Relaxed structures: CaY2Ag6

Films of CaY2Ag6 with (10-10) faces were cut to different thicknesses. Each has the bulk's composition, and bare surfaces. Indices refer to the conventional cell of the ordered crystal (P6/mmm). On the hexagonal axes of the simpler crystal in which Ca and Y aren't told apart, (10-10) is of the type {11-20}. The in-plane lattice was held at the bulk's, and all atoms relaxed.

CaY2Ag6 (P6/mmm), relaxed in PBEsol:
{"group": "P6/mmm", "cell": {"a": 8.141, "c": 3.349}, "sites": [["Ag", "6k", 0, 0.3343, 0.5], ["Ca", "1a", 0, 0, 0], ["Y", "2c", "1/3", "2/3", 0]]}

The (10-10) surface of CaY2Ag6 (P6/mmm), 7.0 Å film, relaxed in r2SCAN:
9
Lattice="8.197 0 0 0 3.4401 0 0 0 17.6885" pbc="T T F"
Ag 2.679 1.72 6.359
Ag 5.518 1.72 6.359
Y 0 0 6.803
Ca 4.099 0 8.844
Ag 1.443 1.72 8.844
Ag 6.754 1.72 8.844
Y 0 0 10.885
Ag 2.679 1.72 11.33
Ag 5.518 1.72 11.33

The (10-10) surface of CaY2Ag6 (P6/mmm), 7.0 Å film, relaxed in PBEsol:
9
Lattice="8.1406 0 0 0 3.3487 0 0 0 17.6885" pbc="T T F"
Ag 2.664 1.674 6.387
Ag 5.477 1.674 6.387
Y 0 0 6.792
Ca 4.07 0 8.844
Ag 1.42 1.674 8.844
Ag 6.721 1.674 8.844
Y 0 0 10.896
Ag 2.664 1.674 11.302
Ag 5.477 1.674 11.302

The (10-10) surface of CaY2Ag6 (P6/mmm), 14.0 Å film, relaxed in r2SCAN:
18
Lattice="8.197 0 0 0 3.4401 0 0 0 24.7015" pbc="T T F"
Ag 2.672 1.72 6.351
Ag 5.525 1.72 6.351
Y 0 0 6.733
Ca 4.099 0 8.749
Ag 1.391 1.72 8.827
Ag 6.806 1.72 8.827
Y 0 0 11.136
Ag 2.745 1.72 11.189
Ag 5.452 1.72 11.189
Ag 1.354 1.72 13.512
Ag 6.843 1.72 13.512
Y 4.099 0 13.565
Ag 2.708 1.72 15.875
Ag 5.489 1.72 15.875
Ca 0 0 15.952
Y 4.099 0 17.969
Ag 1.427 1.72 18.35
Ag 6.77 1.72 18.35

The (10-10) surface of CaY2Ag6 (P6/mmm), 14.0 Å film, relaxed in PBEsol:
18
Lattice="8.1406 0 0 0 3.3487 0 0 0 24.7015" pbc="T T F"
Ag 2.659 1.674 6.389
Ag 5.482 1.674 6.389
Y 0 0 6.756
Ca 4.07 0 8.761
Ag 1.377 1.674 8.848
Ag 6.763 1.674 8.848
Y 0 0 11.154
Ag 2.723 1.674 11.193
Ag 5.417 1.674 11.193
Y 4.07 0 13.548
Ag 1.347 1.674 13.508
Ag 6.794 1.674 13.508
Ca 0 0 15.941
Ag 2.693 1.674 15.854
Ag 5.448 1.674 15.854
Y 4.07 0 17.945
Ag 1.411 1.674 18.312
Ag 6.729 1.674 18.312

The (10-10) surface of CaY2Ag6 (P6/mmm), 21.0 Å film, relaxed in r2SCAN:
27
Lattice="8.197 0 0 0 3.4401 0 0 0 31.7145" pbc="T T F"
Ag 2.671 1.72 6.304
Ag 5.526 1.72 6.304
Y 0 0 6.695
Ca 4.099 0 8.713
Ag 1.389 1.72 8.78
Ag 6.808 1.72 8.78
Y 0 0 11.099
Ag 2.742 1.72 11.138
Ag 5.455 1.72 11.138
Y 4.099 0 13.491
Ag 1.369 1.72 13.476
Ag 6.828 1.72 13.476
Ca 0 0 15.857
Ag 2.736 1.72 15.857
Ag 5.461 1.72 15.857
Y 4.099 0 18.224
Ag 1.369 1.72 18.239
Ag 6.828 1.72 18.239
Y 0 0 20.615
Ag 2.742 1.72 20.577
Ag 5.455 1.72 20.577
Ag 1.389 1.72 22.934
Ag 6.808 1.72 22.934
Ca 4.099 0 23.002
Y 0 0 25.019
Ag 2.671 1.72 25.41
Ag 5.526 1.72 25.41

The (10-10) surface of CaY2Ag6 (P6/mmm), 21.0 Å film, relaxed in PBEsol:
27
Lattice="8.1406 0 0 0 3.3487 0 0 0 31.7145" pbc="T T F"
Ag 2.657 1.674 6.366
Ag 5.483 1.674 6.366
Y 0 0 6.743
Ca 4.07 0 8.747
Ag 1.376 1.674 8.827
Ag 6.765 1.674 8.827
Y 0 0 11.142
Ag 2.722 1.674 11.168
Ag 5.418 1.674 11.168
Y 4.07 0 13.507
Ag 1.361 1.674 13.493
Ag 6.78 1.674 13.493
Ca 0 0 15.857
Ag 2.719 1.674 15.857
Ag 5.422 1.674 15.857
Y 4.07 0 18.207
Ag 1.361 1.674 18.222
Ag 6.78 1.674 18.222
Ag 2.722 1.674 20.547
Ag 5.418 1.674 20.547
Y 0 0 20.572
Ag 1.376 1.674 22.888
Ag 6.765 1.674 22.888
Ca 4.07 0 22.968
Y 0 0 24.972
Ag 2.657 1.674 25.348
Ag 5.483 1.674 25.348
